Relaxed structures from a DFT study of one Ar atom in hydrogenated amorphous silicon carbide (SiC:H) with 42% H (modelled as Si40C44H60)

They can include metastable forms, forms that only their symmetry keeps from distorting, and reference structures, such as a clean host or a free molecule. Many lattices were held, and may come from another functional. Learned potentials proposed many of the starting structures, and made any amorphous part.

A cell of the film with one added Ar (1 Ar, 44 C, 60 H and 40 Si atoms), relaxed in r2SCAN+rVV10:
145
Lattice="11.4474 0.0899 0.2457 0.0923 10.924 -0.1013 0.2457 -0.1011 11.2469" pbc="T T T"
C 1.922 2.482 0.184
Si 3.059 0.967 0.262
H 6.274 9.416 0.359
H 2.815 9.479 0.367
C 2.158 10.36 0.41
C 3.375 5.413 0.499
H 5.37 0.516 0.987
C 9.478 5.046 1.008
Si 5.147 5.881 0.975
C 8.609 8.085 0.967
Si 10.464 8.667 0.977
C 10.582 2.055 1.054
H 7.342 2.74 1.051
H 10.484 5.439 1.211
H 4.876 7.308 1.224
H 11.275 7.488 1.39
Si 9.537 0.55 1.528
C 4.488 0.933 1.491
H 2.891 5.398 1.489
Si 0.739 2.485 1.698
H 5.337 3.683 1.81
H 4.768 1.898 1.916
H 9.02 4.852 1.992
Si 1.209 10.347 2.01
H 7.076 9.996 2.149
C 10.789 10.111 2.149
H 1.952 8.031 2.189
H 4.26 0.257 2.324
C 5.569 4.625 2.332
H 7.239 1.071 2.381
H 0.694 3.816 2.363
H 6.656 4.598 2.49
H 5.444 8.121 2.627
Si 7.705 8.76 2.648
C 8.241 1.145 2.817
H 6.45 6.708 2.803
C 2.095 8.904 2.842
H 3.169 9.128 2.832
C 1.312 1.135 2.865
H 8.465 2.214 2.918
H 2.367 1.344 3.082
C 6.268 7.704 3.208
H 10.709 7.9 3.519
H 8.601 6.189 3.626
H 3.336 5.146 3.748
H 0.797 1.21 3.827
Si 10.438 9.318 3.839
H 1.833 8.61 3.855
H 4.365 2.062 3.98
Si 4.694 4.566 3.989
H 7.859 3.552 4.052
H 10.575 4.381 4.121
H 0.77 6.857 4.061
C 8.638 9.399 4.189
Si 8.262 0.438 4.57
H 10.545 1.514 4.58
H 5.256 9.836 4.563
C 4.539 2.831 4.74
C 8.728 6.276 4.714
Si 5.562 7.399 4.924
C 0.394 6.527 5.028
H 4.153 7.893 5.002
C 7.685 3.528 5.133
H 0.867 9.925 5.113
Si 10.422 5.444 5.166
Ar 2.923 10.75 5.212
C 5.571 5.593 5.282
C 9.818 1.377 5.386
H 1.91 2.387 5.415
H 1.179 5.952 5.521
Si 8.42 7.97 5.469
C 11.299 9.662 5.516
Si 7.392 5.291 5.595
Si 6.139 2.54 5.666
C 6.736 0.749 5.776
H 2.696 5.27 5.81
Si 5.911 9.99 5.891
Si 3.161 2.835 6.08
Si 9.194 3.023 6.124
C 6.679 8.222 6.168
H 8.197 9.975 6.275
Si 11.331 8.013 6.443
Si 10.293 0.034 6.627
C 3.065 4.609 6.596
C 10.247 4.563 6.821
Si 4.827 5.031 6.935
C 9.564 7.742 6.98
C 8.727 10.413 7.106
H 0.844 2.771 7.32
C 5.746 3.396 7.348
H 4.283 8.944 7.333
C 4.851 9.877 7.41
Si 7.532 0.93 7.485
H 2.464 4.746 7.494
C 7.612 5.675 7.477
H 1.671 6.914 7.504
H 4.134 10.676 7.56
C 8.47 2.534 7.694
C 0.944 7.705 7.727
H 2.88 0.957 7.824
C 3.381 1.925 7.77
Si 9.364 6.049 7.794
Si 6.593 7.274 7.865
H 1.539 8.608 7.925
H 4.032 7.079 8.049
Si 11.444 3.926 8.143
H 0.398 0.649 8.248
Si 7.303 3.953 8.164
C 4.927 6.455 8.176
Si 8.88 8.986 8.207
H 0.826 4.977 8.332
C 10.811 0.412 8.384
H 2.735 2.571 8.389
Si 5.076 2.207 8.64
Si 9.683 1.847 8.901
C 6.447 0.81 9.02
Si 5.902 9.954 8.962
H 2.071 10.13 8.952
C 7.283 8.608 9.132
H 4.87 6.056 9.197
H 2.68 4.257 9.491
C 9.914 6.33 9.644
Si 11.571 7.404 9.634
Si 10.193 10.094 9.649
C 10.835 3.045 9.765
H 10.408 5.374 9.891
H 3.862 0.727 10.142
H 4.987 9.671 10.096
H 6.605 6.376 10.226
H 1.091 6.47 10.153
Si 1.288 10.273 10.212
Si 7.954 1.171 10.261
C 5.028 3.108 10.306
Si 6.779 3.953 10.386
Si 0.552 1.739 10.526
C 11.411 9.037 10.543
Si 3.306 3.775 10.749
H 5.223 2.299 11.021
Si 7.856 9.084 11.005
C 8.936 10.678 11.028
C 6.905 5.715 11.052
H 3.16 6.157 11.217
C 7.949 2.765 11.267
Si 8.762 6.279 11.33
Si 9.802 3.28 11.407

A cell of the film (44 C, 60 H and 40 Si atoms), relaxed in r2SCAN+rVV10:
144
Lattice="11.4474 0.0899 0.2457 0.0923 10.924 -0.1013 0.2457 -0.1011 11.2469" pbc="T T T"
C 1.938 2.468 0.18
Si 3.074 0.951 0.257
H 6.285 9.392 0.364
H 2.832 9.463 0.379
C 2.174 10.344 0.419
C 3.386 5.401 0.471
H 5.39 0.502 0.961
H 7.35 2.736 1.042
C 9.489 5.037 1.002
Si 5.155 5.867 0.96
C 8.63 8.074 0.963
Si 10.487 8.659 0.983
C 10.6 2.047 1.055
H 10.494 5.432 1.202
H 4.873 7.287 1.233
H 11.301 7.484 1.402
Si 9.558 0.541 1.532
C 4.514 0.922 1.472
H 2.89 5.396 1.455
Si 0.762 2.481 1.699
H 5.36 3.665 1.776
H 4.799 1.889 1.888
H 9.032 4.845 1.987
Si 1.24 10.351 2.027
H 7.116 9.992 2.148
C 10.818 10.105 2.155
H 4.294 0.252 2.311
H 0.711 3.82 2.347
C 5.587 4.603 2.307
H 2.089 8.062 2.345
H 7.261 1.067 2.378
H 6.674 4.583 2.462
H 5.474 8.137 2.603
Si 7.74 8.752 2.644
C 8.262 1.135 2.818
H 6.467 6.714 2.773
C 1.336 1.139 2.877
H 8.49 2.203 2.922
C 2.177 8.988 2.929
H 3.237 9.275 2.899
H 2.391 1.335 3.111
C 6.288 7.706 3.19
H 10.765 7.906 3.541
H 8.619 6.188 3.617
H 3.35 5.094 3.714
H 0.81 1.205 3.834
H 4.438 2.008 3.945
Si 10.485 9.323 3.852
H 7.883 3.539 4.042
Si 4.712 4.527 3.96
H 1.939 8.756 3.964
H 10.597 4.387 4.117
H 0.81 6.858 4.081
C 8.677 9.39 4.188
Si 8.277 0.421 4.57
H 10.556 1.499 4.582
H 5.059 9.91 4.613
C 4.577 2.784 4.705
C 8.738 6.273 4.707
Si 5.561 7.374 4.894
C 0.413 6.528 5.04
H 4.149 7.855 4.961
C 7.706 3.516 5.123
Si 10.436 5.447 5.165
H 0.938 9.966 5.173
C 5.578 5.566 5.253
C 9.829 1.366 5.388
H 1.99 2.148 5.41
H 1.189 5.953 5.549
Si 8.424 7.97 5.461
C 11.36 9.68 5.535
Si 7.401 5.279 5.578
Si 6.165 2.521 5.651
H 2.681 5.149 5.729
C 6.74 0.727 5.767
Si 5.848 10.003 5.879
Si 3.203 2.726 6.046
Si 9.208 3.014 6.121
C 6.66 8.228 6.135
H 8.191 9.961 6.277
C 3.06 4.514 6.531
Si 11.35 8.016 6.451
Si 10.306 0.027 6.633
C 10.255 4.557 6.818
Si 4.815 4.991 6.896
C 9.573 7.74 6.972
C 8.737 10.398 7.099
H 0.845 2.752 7.303
C 5.756 3.377 7.33
H 4.297 8.894 7.329
H 2.447 4.657 7.42
C 4.817 9.854 7.414
Si 7.54 0.912 7.477
C 7.614 5.672 7.458
H 1.666 6.883 7.51
H 4.057 10.611 7.556
C 8.476 2.521 7.687
C 0.954 7.686 7.738
H 2.903 0.913 7.833
C 3.418 1.871 7.757
Si 9.367 6.044 7.785
Si 6.577 7.263 7.838
H 1.563 8.578 7.94
H 4.012 7.042 8.016
Si 7.308 3.946 8.148
Si 11.454 3.912 8.136
C 4.91 6.422 8.136
Si 8.88 8.973 8.205
H 0.403 0.632 8.254
H 2.765 2.544 8.342
H 0.849 4.955 8.322
C 10.814 0.399 8.391
Si 5.096 2.184 8.63
Si 9.689 1.837 8.899
C 6.458 0.792 9.012
Si 5.892 9.944 8.955
H 2.084 10.113 8.961
C 7.273 8.595 9.115
H 4.86 6.022 9.159
H 2.693 4.223 9.466
C 9.916 6.319 9.636
Si 11.575 7.389 9.639
Si 10.198 10.078 9.651
C 10.846 3.032 9.761
H 10.407 5.36 9.878
H 3.867 0.71 10.134
H 4.997 9.665 10.106
H 1.087 6.45 10.163
H 6.617 6.368 10.21
Si 1.301 10.257 10.219
Si 7.964 1.157 10.258
C 5.043 3.092 10.292
Si 6.791 3.945 10.374
Si 0.566 1.725 10.526
C 11.421 9.025 10.545
Si 3.32 3.756 10.73
H 5.239 2.285 11.009
C 6.914 5.709 11.039
Si 7.865 9.071 11.001
C 8.946 10.667 11.029
H 3.182 6.144 11.179
C 7.961 2.756 11.258
Si 8.773 6.269 11.323
Si 9.816 3.269 11.405

A cell of the film with one added Ar (1 Ar, 44 C, 60 H and 40 Si atoms), relaxed in r2SCAN+rVV10:
145
Lattice="11.5108 0.0147 0.3365 0.017 11.3964 0.351 0.337 0.3487 11.2962" pbc="T T T"
C 2.861 0.783 0.288
H 0.672 6.466 0.282
H 7.405 1.221 0.369
Si 1.095 1.457 0.448
H 10.189 3.805 0.452
H 6.63 8.023 0.541
C 4.137 3.74 0.592
H 8.932 6.176 0.614
H 3.2 4.3 0.688
C 8.012 0.475 0.931
C 11.132 0.317 1.015
Si 10.343 8.064 0.974
H 5.34 10.139 1.107
Si 9.585 1.467 1.243
H 6.932 5.359 1.407
C 9.434 6.556 1.513
H 4.54 3.559 1.593
Si 1.675 8.916 1.707
H 10.186 5.796 1.779
C 1.031 2.517 2.002
H 1.767 3.333 2.035
C 5.242 10.502 2.138
H 1.902 5.705 2.209
Si 6.718 0.147 2.296
H 4.698 6.688 2.272
Si 3.566 11.427 2.258
H 6.672 8.422 2.394
C 11.226 8.9 2.445
H 6.2 1.538 2.503
H 11.556 2.994 2.471
H 7.758 4.255 2.49
C 7.166 5.181 2.466
H 9.621 1.977 2.645
Si 2.306 7.047 2.708
H 8.256 8.987 2.768
Si 8.285 6.631 2.942
C 2.754 9.867 2.93
Si 11.016 10.678 2.877
H 6.223 4.989 2.973
H 3.764 2.256 3.102
C 4.174 7.197 3.096
C 7.464 8.307 3.141
Si 4.42 9.111 3.211
C 3.341 1.261 3.284
H 9.635 10.853 3.377
Si 1.491 1.465 3.55
H 11.395 4.952 3.82
C 0.635 11.165 4.027
H 3.826 0.86 4.182
C 1.229 7.721 4.191
Si 10.872 8.087 4.215
H 4.122 4.809 4.296
H 1.887 5.066 4.302
C 7.291 11.003 4.37
C 9.383 6.642 4.463
Si 1.802 9.687 4.5
H 8.328 11.31 4.511
H 0.611 3.412 4.644
H 6.671 0.225 4.701
Si 4.513 6.202 4.685
Si 6.921 9.197 4.734
H 8.538 3.714 4.766
H 6.486 4.85 4.864
Si 10.454 5.236 4.945
H 9.997 2.755 5.019
C 5.072 9.242 4.951
H 9.782 0.422 5.091
C 1.224 2.607 5.061
H 2.212 3.074 5.197
Si 1.597 6.202 5.202
C 9.482 3.67 5.326
C 6.282 5.807 5.35
H 4.811 8.272 5.403
H 4.495 0.305 5.812
Ar 5.61 2.631 5.792
Si 7.985 6.588 5.814
C 10.594 9.157 5.785
Si 11.009 11.034 5.773
C 3.198 6.601 6.07
C 7.572 8.322 6.291
H 5.98 5.5 6.365
C 11.486 5.917 6.41
C 2.515 9.8 6.402
Si 4.395 10.241 6.367
H 8.262 11.472 6.542
Si 0.595 2.127 6.781
H 3.431 5.86 6.851
Si 9.079 9.15 6.913
Si 11.398 7.778 6.999
Si 2.325 8.03 7.019
C 11.55 0.341 7.071
Si 9.176 3.774 7.158
C 8.431 5.528 7.387
C 8.479 10.896 7.445
H 5.404 7.13 7.528
H 8.142 2.815 7.646
Si 0.277 4.908 7.616
H 1.731 4.59 7.711
H 7.42 5.236 7.732
Si 6.39 8.215 7.747
H 3.801 0.412 7.923
C 5.498 9.846 7.881
Si 1.539 10.777 7.861
H 6.394 1.032 7.997
C 10.81 3.338 8.016
C 10.011 8.07 8.24
H 4.472 3.077 8.438
Si 6.891 11.024 8.449
Si 9.985 11.392 8.428
C 2.856 0.313 8.476
Si 2.185 2.068 8.581
Si 8.881 6.708 8.78
C 2.733 7.781 8.826
H 4.863 9.816 8.778
H 2.577 6.709 9.017
H 3.8 7.967 8.996
H 11.534 5.768 9.144
C 3.639 3.115 9.153
H 3.346 4.169 9.257
C 7.333 7.636 9.299
C 0.661 10.05 9.415
Si 10.427 9.423 9.452
C 9.941 0.876 9.685
Si 10.689 2.602 9.777
H 6.647 6.914 9.774
C 0.924 2.029 9.928
H 9.365 5.932 9.957
Si 1.708 8.694 10.102
C 7.254 10.634 10.222
H 11.504 6.982 10.497
H 4.812 10.999 10.452
Si 3.365 11.192 10.602
H 5.638 1.951 10.685
Si 7.721 8.878 10.658
H 6.4 11.007 10.787
Si 11.607 11.697 10.779
Si 4.271 2.535 10.859
C 0.523 7.553 10.925
C 9.515 9.39 11.116
Si 8.805 11.212 11.063
H 8.906 3.659 11.227
C 9.944 3.317 11.34
C 2.783 9.557 11.315
H 5.186 4.736 11.358
H 3.715 8.983 11.485

A cell of the film with one added Ar (1 Ar, 44 C, 60 H and 40 Si atoms), relaxed in r2SCAN+rVV10:
145
Lattice="11.5108 0.0147 0.3365 0.017 11.3964 0.351 0.337 0.3487 11.2962" pbc="T T T"
C 2.828 0.762 0.303
H 0.67 6.462 0.277
H 7.409 1.243 0.361
Si 1.076 1.441 0.462
H 10.36 3.743 0.494
H 2.836 4.258 0.512
H 6.622 8.037 0.521
C 3.827 3.797 0.59
H 8.91 6.189 0.596
C 8.01 0.491 0.922
C 11.121 0.299 1.016
Si 10.344 8.062 0.967
H 5.343 10.141 1.102
Si 9.594 1.458 1.254
H 6.895 5.371 1.427
C 9.423 6.555 1.495
H 4.075 3.698 1.651
H 10.168 5.784 1.748
Si 1.686 8.903 1.705
C 1.004 2.499 2.02
H 1.713 3.335 2.055
C 5.244 10.503 2.133
H 1.912 5.696 2.223
Si 6.715 0.158 2.287
H 4.715 6.683 2.278
Si 3.562 11.418 2.261
H 6.695 8.44 2.376
C 11.237 8.886 2.44
H 6.195 1.548 2.497
H 11.518 2.946 2.503
H 7.767 4.262 2.469
C 7.163 5.181 2.476
H 9.617 1.945 2.665
Si 2.322 7.039 2.713
H 8.279 8.986 2.773
Si 8.289 6.632 2.935
C 2.761 9.856 2.93
Si 11.02 10.662 2.878
H 6.24 4.97 3.01
H 3.772 2.247 3.103
C 4.191 7.189 3.105
C 7.475 8.313 3.132
Si 4.43 9.107 3.211
C 3.343 1.254 3.285
H 9.64 10.825 3.384
Si 1.494 1.456 3.556
H 11.428 4.976 3.809
C 0.643 11.155 4.026
H 3.83 0.858 4.184
C 1.242 7.719 4.193
Si 10.884 8.081 4.209
H 4.125 4.789 4.303
H 1.903 5.063 4.312
C 9.396 6.642 4.449
C 7.294 11.015 4.361
Si 1.81 9.681 4.5
H 8.329 11.328 4.5
H 6.671 0.234 4.694
H 0.647 3.418 4.654
H 8.579 3.702 4.74
Si 4.526 6.181 4.692
Si 6.931 9.204 4.724
H 6.477 4.778 4.933
Si 10.479 5.244 4.93
C 5.083 9.255 4.948
H 10.045 2.758 5.005
H 9.793 0.423 5.084
C 1.243 2.601 5.071
H 2.24 3.046 5.211
Si 1.611 6.203 5.206
C 9.522 3.672 5.303
C 6.29 5.764 5.374
H 4.816 8.289 5.408
H 4.532 0.342 5.82
Si 8 6.579 5.8
C 10.602 9.153 5.776
Si 11.015 11.03 5.77
C 3.213 6.602 6.073
C 7.58 8.317 6.274
H 5.984 5.513 6.404
C 11.499 5.921 6.409
C 2.53 9.809 6.397
Si 4.41 10.265 6.361
H 8.275 11.474 6.531
Si 0.604 2.124 6.787
H 3.442 5.864 6.86
Si 9.086 9.148 6.901
Si 11.412 7.784 6.994
Si 2.342 8.037 7.015
C 11.555 0.339 7.069
Si 9.201 3.776 7.133
C 8.465 5.535 7.365
C 8.488 10.896 7.434
H 5.408 7.142 7.527
H 8.153 2.811 7.573
Si 0.285 4.911 7.617
H 1.739 4.593 7.727
H 7.451 5.247 7.688
Si 6.401 8.223 7.734
H 3.802 0.405 7.93
C 5.51 9.855 7.871
Si 1.543 10.773 7.861
H 6.402 1.048 7.953
C 10.82 3.34 8.018
C 10.024 8.081 8.232
H 4.529 2.882 8.442
Si 6.9 11.036 8.432
Si 9.99 11.397 8.425
C 2.857 0.299 8.48
Si 2.192 2.057 8.589
Si 8.898 6.716 8.766
C 2.74 7.784 8.823
H 4.875 9.821 8.768
H 2.582 6.71 9.01
H 3.807 7.967 9.001
C 3.694 3.051 9.136
H 11.534 5.775 9.14
H 3.5 4.132 9.16
C 7.348 7.648 9.282
C 0.663 10.05 9.417
Si 10.429 9.429 9.45
C 9.943 0.886 9.681
Si 10.699 2.609 9.785
H 6.654 6.937 9.759
C 0.93 2.025 9.935
Ar 6.952 4.137 9.946
H 9.39 5.949 9.944
Si 1.71 8.691 10.1
C 7.259 10.65 10.208
H 11.507 6.98 10.489
H 4.814 11.027 10.465
Si 7.725 8.891 10.644
Si 3.361 11.186 10.609
H 6.403 11.02 10.773
Si 11.607 11.695 10.779
H 5.593 1.992 10.901
Si 4.207 2.543 10.908
C 0.524 7.55 10.918
C 9.517 9.399 11.114
Si 8.807 11.224 11.057
H 9.024 3.766 11.34
C 2.793 9.544 11.313
C 10.023 3.326 11.384
H 4.874 4.853 11.444
H 3.724 8.967 11.474

A cell of the film with one added Ar (1 Ar, 44 C, 60 H and 40 Si atoms), relaxed in r2SCAN+rVV10:
145
Lattice="11.5108 0.0147 0.3365 0.017 11.3964 0.351 0.337 0.3487 11.2962" pbc="T T T"
C 2.855 0.76 0.272
H 0.65 6.482 0.262
H 7.383 1.242 0.382
Si 1.096 1.459 0.43
H 10.182 3.822 0.445
H 6.612 8.062 0.524
H 8.893 6.195 0.609
C 4.639 3.321 0.746
C 8 0.493 0.929
C 11.121 0.33 1.003
Si 10.318 8.079 0.962
H 5.344 10.148 1.11
Si 9.579 1.484 1.235
H 3.882 3.963 1.206
H 6.88 5.387 1.435
H 5.158 2.783 1.546
C 9.405 6.571 1.504
Si 1.649 8.918 1.701
H 10.159 5.81 1.758
C 1.045 2.531 1.977
H 1.794 3.337 1.997
H 0.066 3.01 2.099
C 5.24 10.511 2.14
H 1.912 5.708 2.204
Si 3.557 11.428 2.248
Si 6.726 0.139 2.309
H 4.707 6.696 2.311
H 6.653 8.421 2.387
C 11.206 8.908 2.436
H 7.74 4.267 2.472
C 7.144 5.19 2.483
H 6.231 1.524 2.572
H 9.621 1.995 2.637
Si 2.301 7.055 2.708
H 8.234 8.988 2.768
Si 8.268 6.637 2.944
C 2.742 9.871 2.915
Si 11.002 10.69 2.864
H 6.216 4.983 3.011
H 3.758 2.259 3.1
C 4.166 7.205 3.12
C 7.441 8.308 3.137
Si 4.409 9.12 3.214
C 3.331 1.265 3.274
H 9.622 10.868 3.361
Si 1.485 1.482 3.534
H 11.384 4.97 3.812
C 0.621 11.184 4.011
H 3.812 0.861 4.173
C 1.215 7.74 4.185
Si 10.855 8.101 4.205
H 4.09 4.806 4.31
H 1.87 5.087 4.3
C 7.299 10.989 4.377
C 9.363 6.649 4.463
Si 1.79 9.714 4.484
H 8.34 11.282 4.514
H 0.607 3.431 4.63
H 6.687 0.223 4.705
Si 4.492 6.196 4.705
Si 6.905 9.193 4.734
H 8.536 3.716 4.759
H 6.438 4.785 4.939
Si 10.443 5.25 4.938
C 1.219 2.626 5.047
H 9.999 2.767 5.023
C 5.058 9.267 4.951
H 9.773 0.452 5.076
H 2.209 3.089 5.179
Si 1.58 6.223 5.199
C 9.478 3.682 5.322
C 6.254 5.768 5.388
H 4.775 8.307 5.412
H 4.525 0.36 5.816
Si 7.964 6.577 5.819
C 10.569 9.179 5.764
Si 10.995 11.056 5.758
C 3.176 6.626 6.072
C 7.552 8.316 6.285
H 5.949 5.51 6.416
C 11.469 5.94 6.403
C 2.506 9.844 6.38
Si 4.392 10.284 6.357
H 8.252 11.489 6.524
Si 0.591 2.152 6.771
H 3.399 5.902 6.872
Si 9.059 9.162 6.896
Si 11.383 7.807 6.976
Si 2.293 8.074 6.984
C 11.536 0.368 7.058
Si 9.17 3.786 7.155
C 8.429 5.537 7.396
C 8.467 10.91 7.425
H 8.132 2.825 7.632
Si 0.261 4.933 7.61
H 5.379 7.149 7.55
H 1.717 4.624 7.71
Si 6.374 8.23 7.745
H 7.423 5.247 7.753
Si 1.526 10.809 7.849
H 3.798 0.431 7.919
H 6.378 1.058 7.926
C 5.489 9.866 7.868
C 10.806 3.357 8.009
C 10.005 8.096 8.224
Si 6.879 11.051 8.422
Si 9.969 11.415 8.413
C 2.852 0.342 8.471
H 4.367 3.404 8.532
Si 2.178 2.099 8.585
Si 8.884 6.734 8.773
C 2.69 7.837 8.782
H 4.858 9.847 8.767
H 3.751 8.059 8.932
H 2.579 6.759 8.965
H 11.508 5.793 9.136
C 3.556 3.214 9.249
C 7.337 7.662 9.285
Si 10.409 9.45 9.436
C 0.64 10.079 9.4
H 3.109 4.185 9.507
C 9.923 0.9 9.672
Si 10.68 2.62 9.768
H 6.67 6.929 9.76
C 0.91 2.034 9.918
H 9.364 5.97 9.958
Si 1.666 8.708 10.081
C 7.237 10.667 10.2
H 5.548 1.71 10.343
H 11.461 6.982 10.49
H 4.771 10.899 10.45
Si 7.707 8.91 10.64
Si 3.337 11.172 10.592
Si 4.326 2.432 10.808
H 6.378 11.036 10.761
Si 11.588 11.712 10.767
C 0.489 7.561 10.904
Si 8.787 11.24 11.05
Ar 4.448 6.574 11.053
C 9.499 9.416 11.103
H 8.899 3.678 11.218
C 9.937 3.335 11.332
C 2.726 9.559 11.307
H 3.665 9.008 11.485
H 5.723 4.304 11.557

A cell of the film with one added Ar (1 Ar, 44 C, 60 H and 40 Si atoms), relaxed in r2SCAN+rVV10:
145
Lattice="11.5108 0.0147 0.3365 0.017 11.3964 0.351 0.337 0.3487 11.2962" pbc="T T T"
C 2.874 0.763 0.269
H 7.396 1.264 0.387
Si 1.109 1.445 0.434
H 0.605 6.619 0.392
H 10.197 3.82 0.457
H 6.574 8.094 0.527
C 4.488 3.532 0.618
H 8.866 6.22 0.616
C 8.002 0.504 0.93
C 11.131 0.319 1.004
Si 10.281 8.113 0.977
H 5.34 10.137 1.104
Si 9.589 1.479 1.239
H 3.671 3.962 1.203
H 5.264 3.208 1.319
H 6.883 5.356 1.455
C 9.386 6.59 1.51
H 10.148 5.831 1.746
Si 1.646 8.914 1.711
C 1.041 2.503 1.994
H 1.779 3.316 2.03
C 5.24 10.498 2.134
H 1.893 5.704 2.234
Si 3.564 11.421 2.248
Si 6.713 0.148 2.296
H 4.684 6.682 2.285
H 6.655 8.421 2.392
H 6.19 1.533 2.523
H 11.568 2.988 2.45
H 7.766 4.26 2.501
C 7.153 5.174 2.505
C 11.195 8.911 2.453
H 9.631 1.989 2.641
Si 2.292 7.051 2.719
H 8.235 8.983 2.778
C 2.742 9.867 2.921
Si 11.006 10.693 2.876
H 6.232 4.957 3.038
Si 8.262 6.635 2.958
H 3.757 2.264 3.055
C 4.163 7.195 3.11
C 7.438 8.307 3.148
Si 4.409 9.111 3.209
C 3.344 1.269 3.263
H 9.627 10.886 3.37
Si 1.494 1.466 3.545
H 11.381 4.964 3.823
C 0.628 11.173 4.024
H 3.85 0.891 4.159
C 1.212 7.736 4.195
Si 10.851 8.099 4.22
H 4.091 4.798 4.312
H 1.866 5.081 4.315
C 7.283 11.005 4.371
C 9.362 6.646 4.474
Si 1.791 9.699 4.494
H 8.323 11.303 4.51
H 0.608 3.415 4.63
H 6.668 0.235 4.7
Si 4.493 6.189 4.701
Si 6.9 9.201 4.736
H 8.533 3.714 4.777
C 5.052 9.262 4.949
H 9.996 2.765 5.038
H 6.439 4.78 4.961
Si 10.442 5.247 4.951
H 9.775 0.443 5.077
C 1.226 2.616 5.052
H 2.213 3.087 5.183
Si 1.578 6.221 5.21
C 9.476 3.68 5.338
C 6.252 5.769 5.396
H 4.778 8.3 5.411
H 4.504 0.356 5.81
Si 7.962 6.578 5.829
C 10.571 9.172 5.784
Si 10.995 11.049 5.767
C 3.179 6.617 6.078
C 7.548 8.321 6.289
H 5.941 5.523 6.426
C 11.47 5.935 6.415
C 2.502 9.825 6.388
Si 4.382 10.279 6.355
H 8.256 11.489 6.521
Si 0.599 2.142 6.774
H 3.404 5.881 6.867
Si 9.054 9.161 6.907
Si 11.378 7.8 7.002
Si 2.309 8.058 7.012
C 11.535 0.361 7.063
Si 9.174 3.785 7.171
C 8.421 5.536 7.409
C 8.464 10.914 7.427
H 5.368 7.16 7.539
Si 0.257 4.937 7.626
H 8.142 2.823 7.656
Si 6.364 8.237 7.744
H 1.715 4.644 7.768
H 7.415 5.234 7.755
H 3.785 0.384 7.92
H 6.37 1.067 7.912
C 5.483 9.872 7.864
Si 1.515 10.785 7.851
C 10.818 3.354 8.016
C 9.987 8.09 8.242
H 4.554 2.753 8.365
Si 6.871 11.061 8.415
Si 9.967 11.415 8.418
C 2.841 0.292 8.472
Si 2.201 2.06 8.571
Si 8.857 6.733 8.793
C 2.697 7.812 8.821
H 4.851 9.847 8.761
H 2.558 6.736 8.988
H 3.76 8.006 9.011
C 3.757 3.009 9.077
H 3.653 4.098 9.061
H 11.461 5.808 9.133
C 7.306 7.669 9.299
Si 10.393 9.448 9.45
C 0.629 10.068 9.403
C 9.932 0.903 9.676
Si 10.701 2.617 9.774
H 6.619 6.953 9.781
C 0.935 2.023 9.918
H 9.331 5.97 9.982
Si 1.655 8.707 10.097
C 7.227 10.691 10.195
H 4.781 10.908 10.443
H 5.663 1.735 10.572
H 11.468 6.949 10.577
Si 7.679 8.931 10.645
Si 3.344 11.158 10.596
Si 4.363 2.435 10.805
Ar 1.979 4.946 10.836
H 6.372 11.071 10.755
Si 11.596 11.705 10.767
C 0.458 7.609 10.947
Si 8.779 11.256 11.047
C 9.47 9.436 11.112
H 8.92 3.675 11.218
C 9.958 3.333 11.339
H 5.25 4.683 11.297
C 2.737 9.543 11.317
H 3.663 8.957 11.476
